Relaxed structures from a DFT study of a regular O atom near the interface of amorphous SiO2 on amorphous InGaZnO4 (model 2)

They can include metastable forms and reference structures, such as a clean host or a free molecule. Learned potentials proposed many of the starting structures, and made any amorphous part.

A reaction's end (Ga20HIn20O150Si35Zn20, charge +1), relaxed in HSE06:
246
Lattice="11 0 0 0 11 0 0 0 26.7144" pbc="T T T"
In 8.341 5.684 0.03
O 3.548 9.053 0.11
In 10.977 9.058 0.05
Zn 9.004 1.176 0.203
O 6.953 1.42 0.158
O 7.221 3.905 0.547
Zn 10.736 3.514 0.587
O 6.729 6.866 0.73
Zn 5.864 0.087 0.902
O 6.808 9.434 0.887
Ga 2.552 10.519 1.048
O 9.722 10.577 0.984
Zn 2.688 7.561 1.176
O 9.775 7.9 1.348
Zn 2.387 2.574 1.683
O 3.972 6.251 1.694
O 4.213 0.053 1.765
O 9.536 2.427 1.781
O 1.471 9.17 1.761
O 1.026 4.081 1.991
O 1.623 0.868 2.088
O 9.069 5.356 2.053
Zn 10.723 6.564 2.284
In 8.493 9.268 2.262
Zn 10.562 0.744 2.401
In 7.907 3.447 2.599
In 5.736 6.663 2.57
O 1.489 6.82 2.944
O 3.49 3.325 3.022
In 2.864 5.261 3.172
O 6.624 2.06 3.431
O 7.444 7.672 3.44
Ga 4.545 10.298 3.444
O 6.774 5.103 3.643
Ga 1.665 8.591 3.567
O 8.953 10.811 3.583
In 0.076 3.618 3.75
O 3.553 8.765 3.673
O 6.343 10.241 3.715
Ga 8.499 6.026 3.78
Zn 1.942 0.821 4.111
Zn 4.825 2.432 4.063
O 0.22 1.67 4.23
Ga 7.357 0.673 4.444
O 9.189 4.093 4.378
O 4.45 6.281 4.412
O 10.039 6.802 4.418
O 3.836 0.648 4.486
O 0.971 10.034 4.525
Zn 6.766 8.709 5.048
Zn 10.135 0.232 5.141
O 1.529 4.65 5.093
Ga 5.757 5.189 5.331
Ga 3.71 7.732 5.437
O 1.797 7.8 5.525
O 4.568 3.72 5.637
O 8.62 1.359 5.666
H 10.093 8.337 5.747
In 0.293 6.265 6.029
O 4.97 9.047 5.957
O 6.114 1.033 6.216
Ga 2.776 3.674 6.181
O 6.646 6.747 6.17
O 8.016 9.655 6.159
Ga 1.147 9.527 6.341
O 2.467 1.854 6.414
In 9.039 3.251 6.391
O 7.08 4.251 6.384
In 4.246 0.147 6.527
O 10.468 8.383 6.653
O 0.065 10.983 6.887
O 3.939 6.719 7.037
O 9.592 5.292 7.073
Zn 6.132 2.751 7.236
Zn 7.767 0.439 7.306
Ga 7.767 5.789 7.328
O 2.673 9.88 7.296
Ga 0.929 1.501 7.442
O 10.889 3.012 7.397
Zn 5.54 7.782 7.473
Ga 8.808 8.874 7.561
O 2.667 4.228 7.936
O 8.027 2.301 8.134
O 0.998 6.318 8.179
Ga 2.961 6.04 8.398
O 8.297 7.346 8.373
O 4.448 0.595 8.608
Zn 10.954 4.572 8.571
O 8.335 10.138 8.817
Zn 3.297 2.597 8.902
O 5.345 3.112 8.956
O 1.664 1.478 9.128
O 7.199 5.243 9.067
O 5.436 8.716 9.075
In 3.584 9.719 9.183
Ga 0.756 7.719 9.539
O 2.623 7.72 9.649
Ga 8.615 2.69 9.81
O 4.178 5.774 9.827
Ga 5.653 4.665 9.914
Ga 8.693 6.153 9.871
O 0.479 9.52 10.009
O 9.514 4.38 10.128
Zn 9.782 10.543 10.064
O 9.96 1.483 10.171
In 5.315 1.386 10.378
O 10.313 7.033 10.353
In 6.96 8.938 10.415
Ga 0.673 2.001 10.557
O 3.733 2.652 10.864
O 1.058 3.792 10.927
O 7.348 2.156 11.088
O 3.443 10.522 11.072
Ga 3.732 7.053 11.21
O 7.859 7.112 11.217
O 6.058 10.666 11.309
O 8.681 9.717 11.562
Ga 2.761 3.878 11.721
O 5.939 4.751 11.738
In 1.54 10.106 11.752
O 5.312 7.889 11.911
Zn 10.598 4.675 11.958
O 0.899 1.085 12.123
O 3.024 5.648 12.287
In 9.615 7.937 12.337
O 2.69 8.231 12.326
In 7.576 0.395 12.48
Zn 6.927 3.388 12.675
In 6.681 6.392 12.817
In 4.341 9.651 12.798
O 10.77 6.307 12.9
Zn 1.463 7.022 13.242
O 0.283 9.082 13.281
O 6.189 1.846 13.508
O 2.616 3.39 13.483
O 10.343 3.448 13.635
O 8.085 4.716 13.557
O 2.425 10.476 13.807
O 8.956 0.671 13.868
In 0.954 2.096 13.915
O 8.134 7.563 13.876
O 5.606 10.486 14.166
In 3.467 5.054 14.322
O 5.274 6.211 14.434
Si 1.118 9.845 14.486
Si 9.178 4.08 14.604
Si 5.615 0.99 14.769
O 0.152 0.053 15.009
O 2.175 6.476 15.116
O 4.16 1.519 15.247
Si 9.512 10.955 15.167
Si 8.147 8.091 15.407
O 8.979 9.458 15.365
O 8.316 3.004 15.455
O 4.014 8.228 15.616
Si 5.286 7.23 15.732
O 1.415 8.879 15.733
O 1.647 2.436 15.754
O 9.855 5.008 15.766
O 6.581 8.149 15.834
O 6.601 1.131 16.056
Si 2.515 7.757 16.069
Si 3.17 2.388 16.16
O 3.882 3.962 16.18
O 9.179 0.758 16.515
Si 7.984 1.835 16.513
O 8.83 7.202 16.541
O 5.069 6.211 16.966
Si 9.404 5.813 17.102
Si 4.654 4.73 17.448
O 2.546 7.527 17.645
O 3.184 1.928 17.69
O 5.935 3.893 17.855
O 8.269 5.027 17.935
O 7.961 2.392 18.023
O 10.572 6.17 18.158
O 0.764 0.773 18.417
Si 7.406 3.809 18.532
O 3.643 4.815 18.671
Si 2.03 1.759 18.802
Si 2.581 7.913 19.216
O 9.882 9.77 19.249
O 1.412 3.176 19.264
O 2.999 9.446 19.473
Si 10.866 0.043 19.566
Si 10.861 6.542 19.716
O 1.138 7.518 19.792
O 2.898 1.071 19.985
O 3.656 7.032 20.016
O 7.357 3.846 20.134
Si 3.794 5.443 20.165
O 9.931 1.125 20.346
O 9.694 7.423 20.427
O 0.122 5.138 20.496
Si 2.562 10.595 20.536
Si 9.298 8.985 20.588
O 0.966 10.499 20.635
Si 1.257 3.988 20.655
O 5.247 5.221 20.748
O 7.707 9.045 20.941
O 2.643 4.74 21.039
Si 6.494 4.438 21.369
Si 9.397 0.582 21.783
O 0.976 2.87 21.784
O 9.82 9.971 21.824
O 7.779 0.528 21.89
O 3.195 10.47 21.987
O 7.351 5.481 22.217
Si 7.253 10.001 22.2
O 5.897 3.238 22.262
O 5.662 9.877 22.281
O 10.035 1.51 22.935
Si 4.422 10.602 22.998
Si 0.45 2.265 23.171
O 4.885 1.095 23.377
O 9.606 4.969 23.392
O 8.831 7.385 23.363
Si 8.255 5.87 23.49
Si 5.317 2.619 23.61
O 7.836 9.702 23.694
O 1.377 1.224 24.015
O 3.963 3.358 24.167
O 0.457 3.475 24.228
O 0.926 6.001 24.268
Si 8.872 8.649 24.369
O 3.941 9.9 24.359
Si 10.765 4.891 24.483
O 6.452 2.798 24.765
O 3.209 7.348 24.779
O 10.296 9.175 24.839
O 7.521 5.612 24.876
Si 4.021 8.639 25.342
Si 2.049 6.376 25.366
O 5.592 8.267 25.449
Si 1.202 1.278 25.635
Si 3.461 3.529 25.686
O 8.177 8.143 25.778
O 2.76 4.966 25.885
O 10.212 4.91 26.031
O 10.788 1.834 26.192
O 2.376 2.376 26.232
O 1.531 10.816 26.232
Si 6.341 2.874 26.379
Si 6.758 8.205 26.53
O 1.305 7.142 26.577
O 4.741 3.176 26.664

A reaction's end (Ga20HIn20O150Si35Zn20, charge +1), relaxed in HSE06:
246
Lattice="11 0 0 0 11 0 0 0 26.7144" pbc="T T T"
O 1.328 6.976 0.034
O 6.944 1.354 0.145
In 0 9.127 0.083
O 3.567 9.106 0.135
Zn 8.963 1.131 0.208
O 7.209 3.857 0.54
Zn 10.669 3.436 0.571
O 6.72 6.834 0.691
Zn 5.873 0.029 0.934
O 6.862 9.405 0.909
O 9.748 10.582 1.012
Ga 2.56 10.566 1.122
Zn 2.764 7.647 1.252
O 9.896 7.885 1.361
O 9.471 2.387 1.74
Zn 2.327 2.641 1.696
Zn 0.026 6.333 1.662
O 3.999 6.293 1.732
O 4.247 0.03 1.831
O 1.508 9.181 1.803
O 0.931 4.152 1.927
O 9.123 5.364 2
O 1.649 0.908 2.133
In 8.579 9.23 2.272
Zn 10.569 0.793 2.422
In 7.938 3.477 2.621
In 5.795 6.65 2.565
O 3.428 3.386 3.034
O 1.423 6.797 2.972
In 2.903 5.355 3.264
O 6.63 2.085 3.439
O 7.499 7.671 3.38
Ga 4.56 10.273 3.511
O 6.846 5.121 3.622
Ga 1.589 8.557 3.631
O 8.934 10.835 3.565
Ga 8.653 6.078 3.718
O 3.515 8.774 3.745
In 0.18 3.686 3.803
O 6.363 10.218 3.819
Zn 4.799 2.442 4.005
O 0.195 1.706 4.187
Zn 1.945 0.853 4.258
Ga 7.372 0.707 4.438
O 9.267 4.154 4.363
O 4.5 6.309 4.427
O 3.89 0.657 4.525
O 0.939 10.031 4.589
O 9.879 6.973 4.735
Zn 10.17 0.184 5.102
O 1.574 4.705 5.105
Zn 6.813 8.624 5.055
Ga 5.806 5.178 5.299
H 9.153 8.26 5.332
O 1.787 7.799 5.54
Ga 3.72 7.76 5.473
O 4.61 3.702 5.591
O 8.661 1.335 5.684
O 8.643 8.99 5.821
O 5.068 9.036 5.979
Ga 2.806 3.663 6.141
In 0.259 6.373 6.178
O 6.627 6.741 6.163
O 6.219 0.991 6.285
O 2.369 1.861 6.26
In 9.074 3.303 6.373
O 7.106 4.251 6.359
Ga 1.132 9.509 6.448
In 4.355 0.095 6.542
O 0.044 0.007 6.874
O 3.931 6.747 7.051
Zn 6.137 2.789 7.25
O 9.571 5.315 7.174
O 2.737 9.901 7.247
Ga 7.761 5.819 7.324
Zn 7.894 0.621 7.396
Ga 0.912 1.525 7.4
O 10.899 3.046 7.384
Zn 5.553 7.744 7.527
O 10.945 8.355 7.486
Ga 9.122 8.802 7.601
O 2.848 4.151 7.894
O 8.061 2.432 8.143
O 1.067 6.101 8.216
Ga 2.963 5.98 8.381
O 8.216 7.418 8.37
O 8.459 10.214 8.54
O 4.403 0.644 8.605
Zn 10.957 4.523 8.666
Zn 3.32 2.536 8.887
O 5.403 3.096 9.002
O 1.643 1.474 9.086
O 7.163 5.29 9.056
O 5.417 8.792 9.054
In 3.527 9.737 9.182
Ga 0.657 7.837 9.265
O 2.555 7.78 9.582
Ga 8.598 2.745 9.849
O 4.172 5.806 9.816
Ga 8.689 6.195 9.826
Ga 5.642 4.676 9.925
Zn 9.76 10.573 9.979
O 0.442 9.591 10.063
O 9.929 1.512 10.164
O 9.474 4.414 10.174
O 10.295 7.101 10.242
In 5.277 1.381 10.414
Ga 0.661 1.986 10.528
In 6.836 8.854 10.498
O 3.702 2.668 10.852
O 1.022 3.795 10.866
O 7.339 2.157 11.101
O 3.432 10.561 11.069
Ga 3.661 7.088 11.159
O 7.847 7.084 11.219
O 6.03 10.667 11.331
O 8.622 9.715 11.437
Ga 2.716 3.902 11.683
In 1.518 10.117 11.746
O 5.915 4.747 11.752
Zn 10.569 4.674 11.941
O 5.289 7.891 11.88
O 0.889 1.108 12.11
O 2.979 5.672 12.246
In 9.626 7.958 12.236
O 2.685 8.257 12.316
In 7.596 0.403 12.43
Zn 6.892 3.381 12.693
O 10.747 6.322 12.838
In 6.684 6.377 12.826
In 4.31 9.668 12.797
Zn 1.432 7.042 13.203
O 0.262 9.078 13.285
O 2.578 3.419 13.449
O 6.185 1.813 13.496
O 10.315 3.445 13.615
O 8.052 4.712 13.581
O 8.14 7.593 13.831
O 2.399 10.49 13.799
O 8.944 0.62 13.85
In 0.939 2.104 13.9
O 5.55 10.466 14.196
In 3.442 5.075 14.282
O 5.253 6.217 14.418
Si 1.099 9.849 14.482
Si 9.16 4.064 14.602
Si 5.594 0.976 14.763
O 0.14 0.059 15.008
O 2.152 6.494 15.081
O 4.149 1.551 15.223
Si 9.503 10.934 15.164
O 8.302 2.978 15.443
Si 8.149 8.077 15.375
O 8.995 9.435 15.389
O 4.004 8.23 15.611
O 1.632 2.454 15.737
Si 5.277 7.235 15.716
O 1.41 8.894 15.735
O 9.857 4.971 15.769
O 6.581 8.142 15.801
Si 2.501 7.759 16.049
O 6.578 1.116 16.052
Si 3.156 2.41 16.14
O 3.856 3.988 16.162
O 9.159 0.74 16.506
Si 7.964 1.814 16.503
O 8.808 7.159 16.503
O 5.067 6.221 16.958
Si 9.399 5.793 17.093
Si 4.653 4.736 17.425
O 2.53 7.499 17.623
O 3.177 1.942 17.669
O 5.939 3.889 17.797
O 8.277 5.006 17.944
O 7.947 2.371 18.013
O 10.562 6.172 18.148
O 0.766 0.775 18.415
Si 7.392 3.791 18.509
O 3.675 4.8 18.677
Si 2.037 1.759 18.79
Si 2.581 7.9 19.188
O 1.42 3.17 19.271
O 9.894 9.767 19.254
O 2.991 9.438 19.432
Si 10.876 0.043 19.566
Si 10.864 6.533 19.705
O 1.145 7.503 19.782
O 2.917 1.062 19.96
O 3.665 7.033 19.991
O 7.31 3.815 20.11
Si 3.804 5.446 20.163
O 9.938 1.121 20.352
O 9.707 7.418 20.43
O 0.121 5.129 20.488
Si 2.579 10.585 20.506
Si 9.316 8.98 20.593
O 0.984 10.504 20.632
Si 1.263 3.987 20.656
O 5.244 5.237 20.79
O 2.644 4.752 21.034
O 7.728 9.034 20.959
Si 6.493 4.423 21.364
Si 9.41 0.575 21.79
O 0.993 2.877 21.799
O 9.842 9.967 21.828
O 7.792 0.513 21.911
O 3.238 10.442 21.944
O 7.408 5.446 22.179
Si 7.282 9.981 22.226
O 5.901 3.23 22.272
O 5.695 9.828 22.326
O 10.047 1.51 22.938
Si 4.434 10.563 22.991
Si 0.465 2.257 23.179
O 4.901 1.057 23.369
O 9.655 4.97 23.395
O 8.856 7.369 23.358
Si 8.287 5.85 23.463
Si 5.327 2.582 23.607
O 7.887 9.692 23.715
O 1.38 1.198 24.021
O 3.965 3.301 24.177
O 0.48 3.458 24.251
O 3.901 9.86 24.335
O 0.961 5.986 24.359
Si 8.91 8.621 24.379
Si 10.79 4.877 24.506
O 6.457 2.76 24.767
O 7.522 5.577 24.829
O 3.199 7.332 24.913
O 10.34 9.128 24.86
Si 4.026 8.652 25.377
Si 2.083 6.303 25.475
O 5.606 8.311 25.463
Si 1.192 1.246 25.639
Si 3.474 3.454 25.699
O 8.2 8.107 25.778
O 2.814 4.9 25.93
O 10.208 4.897 26.048
O 10.763 1.783 26.17
O 2.359 2.338 26.243
O 1.53 10.798 26.272
Si 6.341 2.81 26.381
Si 6.783 8.198 26.531
O 4.742 3.081 26.677
In 8.293 5.624 26.71
